Relaxed structures from a DFT study of P on Se's site in free-standing monolayer GaSe

They can include metastable forms and reference structures, such as a clean host or a free molecule. Learned potentials proposed many of the starting structures, and made any amorphous part.

A slab (Ga72PSe71, charge +1), relaxed in HSE06:
144
Lattice="22.6561 0 0 -11.328 19.6207 0 0 0 21" pbc="T T F"
Se 7.559 2.179 8.111
Se 11.328 2.18 8.115
Se 15.097 2.179 8.111
Se 5.674 5.456 8.104
Se 9.443 5.451 8.114
Se 13.213 5.451 8.115
Se 16.982 5.456 8.104
Se -3.778 8.726 8.111
Se 0 8.73 8.109
Se 3.778 8.727 8.111
Se 7.554 8.722 8.114
Se 11.328 8.72 8.111
Se 15.102 8.722 8.115
Se -5.664 11.99 8.115
Se -1.888 11.991 8.118
Se 1.888 11.991 8.118
Se 5.664 11.99 8.115
Se 9.439 11.988 8.114
Se 13.216 11.988 8.114
Se 11.328 15.249 8.104
Se -7.548 15.255 8.111
Se -3.776 15.26 8.118
Se 0 15.261 8.115
Se 3.776 15.26 8.118
Se 7.548 15.255 8.111
Se -5.656 18.526 8.109
Se -1.888 18.531 8.117
Se 1.887 18.531 8.118
Se 5.656 18.526 8.11
Se 0 2.18 8.175
Se 3.797 2.177 8.155
Se 18.86 2.177 8.158
Se -1.896 5.469 8.158
Se 1.895 5.469 8.155
Se -9.427 18.515 8.156
Se 9.427 18.515 8.157
Ga 1.912 3.284 9.244
Ga 20.746 3.283 9.246
Ga 11.328 19.595 9.245
Ga 7.56 0.001 9.271
Ga 11.328 0.002 9.271
Ga 15.096 0.001 9.272
Ga 5.706 3.294 9.276
Ga 9.446 3.274 9.269
Ga 13.209 3.274 9.27
Ga 16.949 3.294 9.277
Ga 7.563 6.547 9.269
Ga 11.328 6.545 9.269
Ga 15.093 6.547 9.269
Ga 0.001 6.579 9.282
Ga 3.818 6.565 9.276
Ga 18.837 6.565 9.277
Ga -1.893 9.816 9.272
Ga 1.893 9.817 9.272
Ga 5.671 9.814 9.269
Ga 9.444 9.808 9.269
Ga 13.212 9.808 9.269
Ga 16.985 9.814 9.27
Ga -3.778 13.08 9.271
Ga 0 13.083 9.272
Ga 3.777 13.08 9.271
Ga 7.552 13.073 9.27
Ga 11.328 13.067 9.269
Ga 15.104 13.073 9.269
Ga -5.661 16.343 9.271
Ga -1.886 16.349 9.271
Ga 1.886 16.349 9.272
Ga 5.661 16.343 9.272
Ga 9.439 16.302 9.277
Ga 13.216 16.302 9.276
Ga -7.518 19.602 9.281
Ga 7.518 19.601 9.283
Ga 7.56 0.001 11.729
Ga 11.328 0.002 11.728
Ga 15.096 0.001 11.73
Ga 5.707 3.293 11.727
Ga 9.447 3.274 11.727
Ga 13.208 3.274 11.728
Ga 16.948 3.293 11.728
Ga 7.563 6.547 11.727
Ga 11.328 6.545 11.726
Ga 15.092 6.547 11.728
Ga 0.001 6.574 11.732
Ga 3.817 6.566 11.727
Ga 18.838 6.567 11.728
Ga -1.893 9.817 11.73
Ga 1.893 9.817 11.729
Ga 5.671 9.815 11.727
Ga 9.444 9.808 11.726
Ga 13.212 9.808 11.726
Ga 16.985 9.815 11.728
Ga -3.778 13.08 11.728
Ga 0 13.083 11.728
Ga 3.777 13.08 11.728
Ga 7.552 13.072 11.727
Ga 11.328 13.067 11.728
Ga 15.104 13.072 11.727
Ga -5.661 16.343 11.729
Ga -1.886 16.349 11.728
Ga 1.885 16.349 11.728
Ga 5.661 16.343 11.73
Ga 9.438 16.301 11.728
Ga 13.218 16.301 11.727
Ga -7.523 19.604 11.732
Ga 7.523 19.604 11.733
Ga 1.919 3.288 11.775
Ga 20.737 3.288 11.779
Ga 11.328 19.585 11.777
P 0 2.18 12.438
Se 3.804 2.182 12.855
Se 7.562 2.179 12.888
Se 11.328 2.181 12.882
Se 15.093 2.179 12.889
Se 18.851 2.182 12.855
Se -1.904 5.474 12.855
Se 1.903 5.473 12.855
Se 5.677 5.458 12.895
Se 9.443 5.452 12.881
Se 13.212 5.452 12.881
Se 16.979 5.458 12.896
Se -3.781 8.73 12.889
Se 0 8.732 12.894
Se 3.78 8.729 12.888
Se 7.555 8.722 12.881
Se 11.328 8.72 12.884
Se 15.101 8.723 12.882
Se -5.665 11.99 12.882
Se -1.888 11.992 12.882
Se 1.888 11.992 12.882
Se 5.664 11.99 12.882
Se 9.439 11.987 12.881
Se 13.216 11.987 12.881
Se 11.328 15.245 12.896
Se -7.546 15.252 12.888
Se -3.775 15.26 12.882
Se 0 15.261 12.884
Se 3.775 15.26 12.882
Se 7.546 15.252 12.889
Se -9.427 18.506 12.854
Se -5.655 18.525 12.893
Se -1.887 18.53 12.882
Se 1.886 18.53 12.882
Se 5.654 18.525 12.894
Se 9.427 18.505 12.855

A slab (Ga72PSe71, net moment 1 μB), relaxed in HSE06:
144
Lattice="22.6561 0 0 -11.328 19.6207 0 0 0 21" pbc="T T F"
Se 3.781 2.179 8.125
Se 7.554 2.18 8.117
Se 11.328 2.18 8.116
Se 15.103 2.18 8.117
Se 18.876 2.178 8.127
Se -1.889 5.455 8.127
Se 1.889 5.455 8.127
Se 5.665 5.45 8.116
Se 9.44 5.45 8.116
Se 13.216 5.45 8.116
Se 16.991 5.451 8.115
Se -3.776 8.722 8.116
Se 0 8.72 8.119
Se 3.776 8.722 8.116
Se 7.552 8.72 8.115
Se 11.328 8.72 8.114
Se 15.104 8.721 8.116
Se -5.663 11.991 8.116
Se -1.888 11.991 8.118
Se 1.888 11.99 8.118
Se 5.664 11.991 8.115
Se 9.44 11.99 8.116
Se 13.216 11.99 8.116
Se -7.551 15.259 8.116
Se -3.776 15.261 8.118
Se 0 15.261 8.117
Se 3.776 15.261 8.118
Se 7.551 15.26 8.117
Se 11.328 15.26 8.116
Se -9.436 18.528 8.128
Se -5.664 18.531 8.12
Se -1.888 18.531 8.118
Se 1.888 18.531 8.118
Se 5.664 18.531 8.119
Se 9.437 18.527 8.127
Se 0 2.18 8.167
Ga 3.78 -0.001 9.279
Ga 7.553 0.001 9.271
Ga 11.328 0 9.27
Ga 15.103 0.001 9.271
Ga 1.904 3.279 9.286
Ga 5.67 3.273 9.273
Ga 9.441 3.271 9.269
Ga 13.215 3.271 9.269
Ga 16.986 3.273 9.273
Ga 20.753 3.279 9.287
Ga 0 6.545 9.279
Ga 3.782 6.545 9.273
Ga 7.553 6.541 9.269
Ga 11.328 6.541 9.268
Ga 15.103 6.541 9.269
Ga 18.874 6.545 9.273
Ga -5.665 9.811 9.269
Ga -1.888 9.811 9.271
Ga 1.889 9.811 9.271
Ga 5.665 9.811 9.269
Ga 9.441 9.81 9.268
Ga 13.216 9.81 9.268
Ga -7.551 13.079 9.269
Ga -3.776 13.08 9.27
Ga 0 13.081 9.27
Ga 3.777 13.08 9.27
Ga 7.552 13.079 9.269
Ga 11.328 13.08 9.269
Ga -5.664 16.35 9.271
Ga 5.664 16.35 9.271
Ga 9.44 16.343 9.273
Ga 13.217 16.343 9.273
Ga -1.887 16.351 9.271
Ga 1.888 16.351 9.271
Ga 7.548 19.618 9.278
Ga 11.328 19.603 9.287
Ga 3.779 0 11.735
Ga 7.554 0 11.728
Ga 11.328 0 11.726
Ga 15.103 0.001 11.728
Ga 5.672 3.272 11.728
Ga 9.442 3.271 11.725
Ga 13.214 3.27 11.726
Ga 16.984 3.273 11.728
Ga 0.001 6.543 11.735
Ga 3.782 6.546 11.728
Ga 7.553 6.541 11.725
Ga 11.328 6.541 11.724
Ga 15.103 6.541 11.725
Ga 18.874 6.547 11.728
Ga -5.665 9.812 11.725
Ga -1.889 9.812 11.727
Ga 1.889 9.812 11.727
Ga 5.665 9.812 11.725
Ga 9.441 9.81 11.724
Ga 13.216 9.81 11.724
Ga -7.551 13.079 11.725
Ga -3.776 13.081 11.726
Ga 0 13.081 11.726
Ga 3.776 13.08 11.726
Ga 7.551 13.078 11.725
Ga 11.328 13.079 11.725
Ga -5.664 16.349 11.728
Ga 5.664 16.349 11.728
Ga 9.438 16.342 11.728
Ga 13.218 16.342 11.728
Ga -1.887 16.35 11.727
Ga 1.888 16.35 11.727
Ga 7.551 19.618 11.734
Ga -1.89 3.271 11.769
Ga 1.89 3.27 11.767
Ga -11.327 19.619 11.769
P -0.001 2.18 12.598
Se 3.794 2.18 12.886
Se 7.558 2.18 12.88
Se 11.328 2.18 12.879
Se 15.098 2.181 12.881
Se 18.861 2.18 12.883
Se -1.897 5.467 12.884
Se 1.898 5.466 12.884
Se 5.668 5.452 12.881
Se 9.441 5.451 12.878
Se 13.215 5.451 12.877
Se 16.988 5.453 12.881
Se -3.779 8.726 12.88
Se 0 8.725 12.882
Se 3.779 8.726 12.88
Se 7.553 8.721 12.877
Se 11.328 8.72 12.878
Se 15.103 8.721 12.877
Se -5.664 11.991 12.879
Se -1.888 11.992 12.879
Se 1.888 11.992 12.879
Se 5.664 11.99 12.879
Se 9.44 11.989 12.877
Se 13.216 11.989 12.877
Se -7.549 15.255 12.881
Se -3.775 15.26 12.879
Se 0 15.261 12.88
Se 3.775 15.26 12.879
Se 7.549 15.255 12.88
Se 11.328 15.256 12.881
Se -9.43 18.515 12.884
Se -5.66 18.528 12.882
Se -1.887 18.53 12.88
Se 1.887 18.53 12.879
Se 5.66 18.529 12.882
Se 9.431 18.514 12.885

A slab (Ga72PSe71, charge -1), relaxed in r2SCAN+rVV10:
144
Lattice="22.5035 0 0 -11.2517 19.4886 0 0 0 21" pbc="T T F"
Se 0 2.166 8.093
Se 3.737 2.168 8.083
Se 7.497 2.165 8.07
Se 11.252 2.165 8.067
Se 15.007 2.165 8.069
Se 18.768 2.167 8.084
Se -1.869 5.4 8.084
Se 1.87 5.4 8.086
Se 5.62 5.41 8.07
Se 9.375 5.413 8.067
Se 13.13 5.413 8.067
Se 16.884 5.41 8.069
Se -3.747 8.658 8.069
Se 0.001 8.656 8.072
Se 3.748 8.659 8.069
Se 7.5 8.66 8.068
Se 11.252 8.662 8.067
Se 15.005 8.66 8.067
Se -5.625 11.91 8.067
Se -1.874 11.909 8.068
Se 1.875 11.909 8.068
Se 5.626 11.91 8.066
Se 9.377 11.912 8.067
Se 13.127 11.912 8.067
Se -7.502 15.162 8.069
Se -3.751 15.159 8.068
Se 0.001 15.158 8.068
Se 3.752 15.159 8.068
Se 7.503 15.162 8.069
Se 11.252 15.165 8.069
Se -9.385 18.418 8.086
Se -5.63 18.409 8.073
Se -1.876 18.406 8.068
Se 1.877 18.406 8.068
Se 5.631 18.409 8.073
Se 9.386 18.418 8.084
Ga 3.741 0.007 9.247
Ga 7.495 0 9.229
Ga 11.252 -0.001 9.225
Ga 15.009 0 9.228
Ga 18.764 0.007 9.246
Ga 5.609 3.24 9.233
Ga 9.372 3.244 9.225
Ga 13.133 3.244 9.225
Ga 16.896 3.24 9.232
Ga -3.735 6.485 9.233
Ga -0.001 6.485 9.247
Ga 3.737 6.486 9.234
Ga 7.492 6.49 9.225
Ga 11.252 6.494 9.224
Ga 15.013 6.491 9.225
Ga -5.619 9.742 9.225
Ga -1.871 9.739 9.229
Ga 1.873 9.738 9.229
Ga 5.62 9.742 9.225
Ga 9.375 9.746 9.224
Ga 13.13 9.746 9.224
Ga -7.5 12.999 9.225
Ga -3.75 12.993 9.225
Ga 0 12.991 9.226
Ga 3.751 12.993 9.225
Ga 7.501 12.999 9.225
Ga 11.252 13.004 9.226
Ga -5.629 16.246 9.229
Ga -1.876 16.241 9.226
Ga 1.877 16.242 9.226
Ga 5.63 16.247 9.228
Ga -9.377 16.259 9.233
Ga 9.379 16.259 9.233
Ga -0.001 0.016 9.311
Ga -1.861 3.241 9.311
Ga 1.864 3.24 9.31
Ga 3.738 0.01 11.681
Ga 7.496 0 11.66
Ga 11.252 -0.001 11.656
Ga 15.009 0.001 11.66
Ga 18.768 0.007 11.68
Ga 1.73 3.163 11.75
Ga 5.598 3.236 11.663
Ga 9.371 3.244 11.656
Ga 13.133 3.244 11.656
Ga 16.906 3.236 11.662
Ga -3.726 6.478 11.663
Ga 0 6.481 11.681
Ga 3.727 6.478 11.663
Ga 7.49 6.49 11.656
Ga 11.252 6.493 11.655
Ga 15.015 6.49 11.656
Ga -5.618 9.742 11.656
Ga -1.872 9.739 11.66
Ga 1.873 9.739 11.661
Ga 5.619 9.742 11.656
Ga 9.374 9.746 11.655
Ga 13.13 9.746 11.655
Ga -7.5 13 11.656
Ga -3.75 12.993 11.656
Ga 0 12.991 11.657
Ga 3.75 12.993 11.656
Ga 7.5 13 11.656
Ga 11.252 13.006 11.657
Ga -5.629 16.246 11.66
Ga -1.876 16.241 11.657
Ga 1.877 16.242 11.657
Ga 5.629 16.246 11.66
Ga -9.379 16.27 11.663
Ga 9.38 16.27 11.663
Ga 0 0.168 11.751
Ga -1.73 3.165 11.751
Se 3.751 2.167 12.83
Se 7.501 2.166 12.814
Se 11.252 2.166 12.813
Se 15.003 2.166 12.814
Se 18.753 2.166 12.828
Se -1.875 5.413 12.829
Se 1.876 5.413 12.827
Se 5.623 5.411 12.816
Se 9.376 5.413 12.811
Se 13.129 5.413 12.811
Se 16.882 5.411 12.816
Se -3.75 8.661 12.814
Se 0 8.67 12.822
Se 3.751 8.661 12.815
Se 7.5 8.661 12.811
Se 11.252 8.662 12.811
Se 15.004 8.661 12.811
Se -5.626 11.91 12.813
Se -1.875 11.912 12.815
Se 1.876 11.912 12.814
Se 5.626 11.91 12.813
Se 9.377 11.911 12.811
Se 13.127 11.911 12.811
Se -7.501 15.158 12.815
Se -3.749 15.157 12.815
Se 0.001 15.158 12.814
Se 3.75 15.157 12.814
Se 7.502 15.158 12.814
Se 11.252 15.163 12.816
Se -9.376 18.406 12.827
Se -5.619 18.402 12.821
Se -1.873 18.406 12.815
Se 1.874 18.406 12.815
Se 5.62 18.403 12.821
Se 9.377 18.405 12.829
P 0 2.166 12.934

A slab (Ga72PSe71, charge -1), relaxed in HSE06:
144
Lattice="22.6561 0 0 -11.328 19.6207 0 0 0 21" pbc="T T F"
Se 0 2.181 8.082
Se 3.762 2.182 8.075
Se 7.548 2.18 8.059
Se 11.328 2.18 8.056
Se 15.109 2.18 8.06
Se 18.896 2.182 8.077
Se -1.882 5.436 8.076
Se 1.882 5.437 8.077
Se 5.657 5.446 8.06
Se 9.438 5.449 8.057
Se 13.219 5.449 8.057
Se 16.999 5.446 8.061
Se -3.773 8.716 8.06
Se 0 8.715 8.063
Se 3.773 8.717 8.059
Se 7.55 8.719 8.057
Se 11.328 8.72 8.056
Se 15.107 8.719 8.057
Se -5.663 11.991 8.056
Se -1.887 11.989 8.057
Se 1.888 11.989 8.058
Se 5.664 11.991 8.056
Se 9.441 11.993 8.057
Se 13.216 11.993 8.057
Se -7.553 15.265 8.059
Se -3.777 15.262 8.057
Se 0 15.261 8.057
Se 3.777 15.262 8.058
Se 7.554 15.265 8.06
Se 11.328 15.269 8.061
Se -9.449 18.544 8.077
Se -5.669 18.534 8.064
Se -1.889 18.531 8.057
Se 1.889 18.531 8.057
Se 5.669 18.534 8.065
Se 9.449 18.543 8.076
Ga 3.765 0.007 9.232
Ga 7.545 0 9.212
Ga 11.328 -0.001 9.208
Ga 15.111 0 9.213
Ga 18.891 0.006 9.233
Ga 5.647 3.262 9.218
Ga 9.435 3.266 9.208
Ga 13.222 3.266 9.208
Ga 17.01 3.262 9.218
Ga -3.76 6.529 9.218
Ga 0 6.528 9.232
Ga 3.761 6.53 9.218
Ga 7.542 6.534 9.208
Ga 11.328 6.537 9.207
Ga 15.115 6.534 9.209
Ga -5.657 9.808 9.208
Ga -1.884 9.805 9.212
Ga 1.885 9.805 9.212
Ga 5.658 9.808 9.208
Ga 9.438 9.812 9.206
Ga 13.219 9.812 9.207
Ga -7.551 13.087 9.208
Ga -3.775 13.081 9.208
Ga 0 13.079 9.208
Ga 3.776 13.081 9.208
Ga 7.551 13.087 9.208
Ga 11.328 13.093 9.209
Ga -9.441 16.37 9.218
Ga -5.667 16.357 9.212
Ga -1.889 16.352 9.208
Ga 1.889 16.352 9.208
Ga 5.667 16.357 9.212
Ga 9.442 16.37 9.218
Ga -0.001 0.018 9.297
Ga -1.872 3.262 9.298
Ga 1.875 3.262 9.296
Ga 3.763 0.009 11.691
Ga 7.546 0 11.668
Ga 11.328 -0.001 11.664
Ga 15.109 0 11.669
Ga 18.895 0.007 11.692
Ga 5.636 3.258 11.672
Ga 9.434 3.265 11.664
Ga 13.223 3.265 11.664
Ga 17.021 3.258 11.673
Ga -3.751 6.522 11.673
Ga 0 6.524 11.691
Ga 3.75 6.521 11.673
Ga 7.54 6.533 11.664
Ga 11.328 6.537 11.662
Ga 15.117 6.533 11.665
Ga -5.656 9.808 11.664
Ga -1.885 9.806 11.669
Ga 1.885 9.805 11.669
Ga 5.657 9.808 11.664
Ga 9.438 9.812 11.662
Ga 13.219 9.812 11.662
Ga -7.55 13.088 11.664
Ga -3.775 13.081 11.664
Ga 0 13.079 11.664
Ga 3.776 13.081 11.664
Ga 7.551 13.088 11.664
Ga 11.328 13.095 11.664
Ga -9.443 16.382 11.672
Ga -5.667 16.356 11.668
Ga -1.889 16.351 11.664
Ga 1.889 16.351 11.665
Ga 5.667 16.356 11.669
Ga 9.444 16.382 11.672
Ga 0 0.17 11.763
Ga -1.742 3.186 11.763
Ga 1.74 3.184 11.761
Se 3.777 2.181 12.833
Se 7.552 2.18 12.816
Se 11.328 2.18 12.814
Se 15.104 2.18 12.817
Se 18.88 2.179 12.833
Se 1.888 5.45 12.831
Se 5.661 5.448 12.817
Se 9.439 5.45 12.812
Se 13.217 5.45 12.812
Se 16.996 5.448 12.818
Se -1.888 5.451 12.833
Se -3.776 8.72 12.816
Se 0 8.729 12.824
Se 3.777 8.72 12.816
Se 7.551 8.72 12.812
Se 11.328 8.72 12.811
Se 15.106 8.72 12.812
Se -5.664 11.991 12.813
Se -1.888 11.993 12.816
Se 1.889 11.993 12.815
Se 5.664 11.991 12.814
Se 9.44 11.992 12.812
Se 13.216 11.992 12.812
Se -7.552 15.26 12.816
Se -3.774 15.259 12.816
Se 0 15.261 12.815
Se 3.774 15.259 12.816
Se 7.553 15.26 12.816
Se 11.328 15.265 12.817
Se -9.439 18.531 12.831
Se -5.657 18.527 12.823
Se -1.886 18.53 12.816
Se 1.886 18.53 12.816
Se 5.656 18.526 12.824
Se 9.44 18.529 12.833
P 0 2.18 12.944

A slab (Ga72PSe71, charge -2, net moment 1 μB), relaxed in r2SCAN+rVV10:
144
Lattice="22.5035 0 0 -11.2517 19.4886 0 0 0 21" pbc="T T F"
Se 0.002 2.164 8.1
Se 3.735 2.167 8.086
Se 7.497 2.165 8.071
Se 11.253 2.166 8.064
Se 15.009 2.166 8.069
Se 18.771 2.167 8.085
Se -1.868 5.396 8.085
Se 1.87 5.396 8.086
Se 5.62 5.407 8.07
Se 9.375 5.412 8.066
Se 13.13 5.412 8.067
Se 16.887 5.408 8.068
Se -3.748 8.656 8.07
Se 0.001 8.653 8.073
Se 3.749 8.655 8.068
Se 7.5 8.66 8.066
Se 11.252 8.662 8.067
Se 15.005 8.66 8.067
Se -5.626 11.909 8.065
Se -1.875 11.906 8.066
Se 1.876 11.906 8.065
Se 5.629 11.909 8.064
Se 9.378 11.912 8.067
Se 13.128 11.912 8.068
Se -7.503 15.162 8.073
Se -3.751 15.159 8.067
Se 0.001 15.157 8.066
Se 3.755 15.16 8.066
Se 7.506 15.163 8.07
Se 11.254 15.167 8.073
Se -9.386 18.418 8.087
Se -5.633 18.41 8.078
Se -1.877 18.406 8.066
Se 1.879 18.407 8.065
Se 5.634 18.41 8.074
Se 9.389 18.419 8.088
Ga 7.496 -0.001 9.229
Ga 11.253 0 9.223
Ga 15.01 0 9.227
Ga 18.766 0.007 9.249
Ga 5.609 3.239 9.235
Ga 9.373 3.245 9.224
Ga 13.132 3.245 9.224
Ga 16.898 3.241 9.232
Ga -3.734 6.483 9.232
Ga 0.001 6.482 9.248
Ga 3.737 6.484 9.232
Ga 7.492 6.49 9.225
Ga 11.252 6.493 9.223
Ga 15.014 6.489 9.225
Ga -5.62 9.742 9.224
Ga -1.871 9.737 9.227
Ga 1.873 9.737 9.227
Ga 5.622 9.741 9.222
Ga 9.374 9.746 9.224
Ga 13.13 9.746 9.224
Ga -7.5 12.997 9.225
Ga -3.75 12.992 9.223
Ga 0.001 12.989 9.222
Ga 3.752 12.992 9.222
Ga 7.502 12.998 9.223
Ga 11.253 13.004 9.227
Ga -5.628 16.245 9.23
Ga -1.876 16.241 9.224
Ga 1.879 16.241 9.222
Ga 5.631 16.246 9.228
Ga -9.377 16.259 9.237
Ga 9.381 16.259 9.235
Ga 0.002 0.013 9.316
Ga 3.738 0.008 9.251
Ga -1.862 3.24 9.314
Ga 1.865 3.24 9.315
Ga 3.737 0.008 11.688
Ga 7.499 -0.001 11.664
Ga 11.253 0 11.658
Ga 15.01 -0.001 11.661
Ga 18.769 0.01 11.686
Ga 5.598 3.236 11.667
Ga 9.373 3.245 11.657
Ga 13.133 3.245 11.657
Ga 16.908 3.237 11.665
Ga -3.726 6.475 11.665
Ga 0.001 6.478 11.685
Ga 3.728 6.476 11.665
Ga 7.49 6.489 11.66
Ga 11.253 6.492 11.657
Ga 15.015 6.489 11.66
Ga -5.62 9.741 11.658
Ga -1.871 9.738 11.661
Ga 1.873 9.737 11.661
Ga 5.621 9.741 11.656
Ga 9.374 9.746 11.658
Ga 13.131 9.746 11.658
Ga -7.499 12.997 11.659
Ga -3.75 12.992 11.659
Ga 0.002 12.988 11.656
Ga 3.751 12.992 11.657
Ga 7.502 12.999 11.657
Ga 11.252 13.006 11.662
Ga -5.626 16.244 11.665
Ga -1.875 16.241 11.658
Ga 1.88 16.241 11.656
Ga 5.631 16.246 11.663
Ga -9.38 16.271 11.67
Ga 9.383 16.27 11.667
Ga 0.002 0.165 11.757
Ga -1.73 3.164 11.755
Ga 1.734 3.164 11.756
Se 3.752 2.166 12.836
Se 7.502 2.166 12.815
Se 11.253 2.166 12.815
Se 15.005 2.167 12.813
Se 18.755 2.168 12.834
Se -1.876 5.411 12.833
Se 1.878 5.412 12.832
Se 5.621 5.41 12.82
Se 9.376 5.412 12.814
Se 13.129 5.412 12.814
Se 16.884 5.41 12.819
Se -3.75 8.659 12.813
Se 0.001 8.667 12.823
Se 3.753 8.659 12.814
Se 7.5 8.661 12.814
Se 11.252 8.661 12.813
Se 15.004 8.66 12.815
Se -5.625 11.908 12.816
Se -1.874 11.909 12.814
Se 1.877 11.909 12.815
Se 5.628 11.908 12.812
Se 9.376 11.911 12.815
Se 13.128 11.911 12.816
Se -7.501 15.156 12.817
Se -3.747 15.156 12.818
Se 0.003 15.156 12.812
Se 3.752 15.157 12.815
Se 7.504 15.157 12.816
Se 11.253 15.164 12.822
Se -9.377 18.405 12.838
Se -5.618 18.402 12.824
Se -1.872 18.404 12.818
Se 1.876 18.405 12.814
Se 5.622 18.403 12.823
Se 9.379 18.405 12.834
P 0.002 2.165 12.936

A slab (Ga72PSe71, charge -2, net moment 1 μB), relaxed in r2SCAN+rVV10:
144
Lattice="22.5035 0 0 -11.2517 19.4886 0 0 0 21" pbc="T T F"
Se 0.001 2.165 8.101
Se 3.734 2.168 8.085
Se 7.497 2.166 8.071
Se 11.254 2.166 8.066
Se 15.01 2.165 8.073
Se 18.772 2.168 8.088
Se -1.868 5.396 8.088
Se 1.87 5.397 8.086
Se 5.619 5.409 8.071
Se 9.376 5.412 8.068
Se 13.13 5.412 8.068
Se 16.887 5.408 8.072
Se -3.746 8.655 8.072
Se 0.001 8.653 8.076
Se 3.749 8.656 8.071
Se 7.5 8.66 8.068
Se 11.253 8.661 8.069
Se 15.006 8.66 8.068
Se -5.625 11.908 8.066
Se -1.874 11.906 8.071
Se 1.876 11.906 8.069
Se 5.628 11.909 8.069
Se 9.378 11.912 8.068
Se 13.128 11.912 8.068
Se -7.503 15.162 8.071
Se -3.751 15.159 8.067
Se 0.002 15.157 8.07
Se 3.754 15.159 8.07
Se 7.506 15.162 8.072
Se 11.252 15.167 8.072
Se -9.387 18.419 8.086
Se -5.631 18.409 8.074
Se -1.876 18.406 8.067
Se 1.879 18.406 8.071
Se 5.635 18.41 8.077
Se 9.388 18.419 8.087
Ga 3.742 0.006 9.246
Ga 7.497 0 9.228
Ga 11.252 0.001 9.225
Ga 15.011 0 9.232
Ga 5.609 3.241 9.233
Ga 9.374 3.245 9.225
Ga 13.133 3.245 9.226
Ga 16.897 3.241 9.236
Ga -3.734 6.483 9.236
Ga 0.001 6.481 9.25
Ga 3.736 6.484 9.234
Ga 7.492 6.49 9.227
Ga 11.253 6.493 9.225
Ga 15.013 6.49 9.227
Ga -5.62 9.741 9.225
Ga -1.871 9.737 9.231
Ga 1.873 9.737 9.23
Ga 5.622 9.741 9.226
Ga 9.375 9.746 9.224
Ga 13.131 9.745 9.225
Ga -7.499 12.997 9.225
Ga -3.75 12.992 9.226
Ga 0.002 12.989 9.227
Ga 3.752 12.992 9.227
Ga 7.503 12.998 9.226
Ga 11.253 13.004 9.228
Ga -5.628 16.245 9.228
Ga -1.876 16.241 9.224
Ga 1.879 16.241 9.227
Ga 5.631 16.246 9.231
Ga -9.378 16.259 9.234
Ga 9.38 16.26 9.235
Ga 0.001 0.013 9.315
Ga 18.766 0.007 9.252
Ga -1.862 3.241 9.317
Ga 1.865 3.241 9.314
Ga 3.735 0.01 11.684
Ga 7.496 -0.001 11.662
Ga 11.253 0 11.66
Ga 15.009 0 11.666
Ga 18.769 0.009 11.689
Ga 5.598 3.237 11.665
Ga 9.373 3.245 11.659
Ga 13.133 3.244 11.659
Ga 16.908 3.238 11.668
Ga -3.726 6.475 11.668
Ga 0.001 6.479 11.687
Ga 3.728 6.476 11.667
Ga 7.491 6.489 11.661
Ga 11.252 6.492 11.659
Ga 15.016 6.488 11.662
Ga -5.619 9.741 11.659
Ga -1.871 9.739 11.665
Ga 1.873 9.739 11.664
Ga 5.622 9.741 11.66
Ga 9.374 9.746 11.658
Ga 13.132 9.746 11.659
Ga -7.5 12.997 11.659
Ga -3.75 12.992 11.661
Ga 0.001 12.989 11.662
Ga 3.752 12.992 11.662
Ga 7.502 12.998 11.66
Ga 11.253 13.006 11.662
Ga -5.627 16.246 11.663
Ga -1.876 16.241 11.659
Ga 1.879 16.241 11.662
Ga 5.63 16.246 11.665
Ga -9.38 16.27 11.666
Ga 9.383 16.271 11.668
Ga 0 0.163 11.756
Ga -1.73 3.164 11.758
Ga 1.734 3.168 11.756
Se 3.752 2.167 12.833
Se 7.502 2.166 12.814
Se 11.253 2.166 12.817
Se 15.005 2.167 12.817
Se 18.755 2.167 12.836
Se -1.875 5.412 12.835
Se 1.878 5.412 12.835
Se 5.622 5.409 12.82
Se 9.376 5.412 12.817
Se 13.129 5.412 12.816
Se 16.884 5.41 12.823
Se -3.75 8.659 12.817
Se 0.001 8.667 12.826
Se 3.753 8.659 12.817
Se 7.502 8.66 12.816
Se 11.253 8.661 12.813
Se 15.005 8.661 12.816
Se -5.626 11.909 12.817
Se -1.875 11.91 12.819
Se 1.877 11.91 12.82
Se 5.629 11.908 12.817
Se 9.378 11.91 12.816
Se 13.128 11.911 12.817
Se -7.501 15.157 12.815
Se -3.749 15.158 12.818
Se 0 15.158 12.816
Se 3.751 15.157 12.82
Se 7.504 15.158 12.817
Se 11.254 15.164 12.821
Se -9.377 18.405 12.833
Se -5.621 18.404 12.822
Se -1.874 18.405 12.817
Se 1.875 18.406 12.819
Se 5.622 18.402 12.827
Se 9.379 18.405 12.837
P 0.003 2.165 12.934
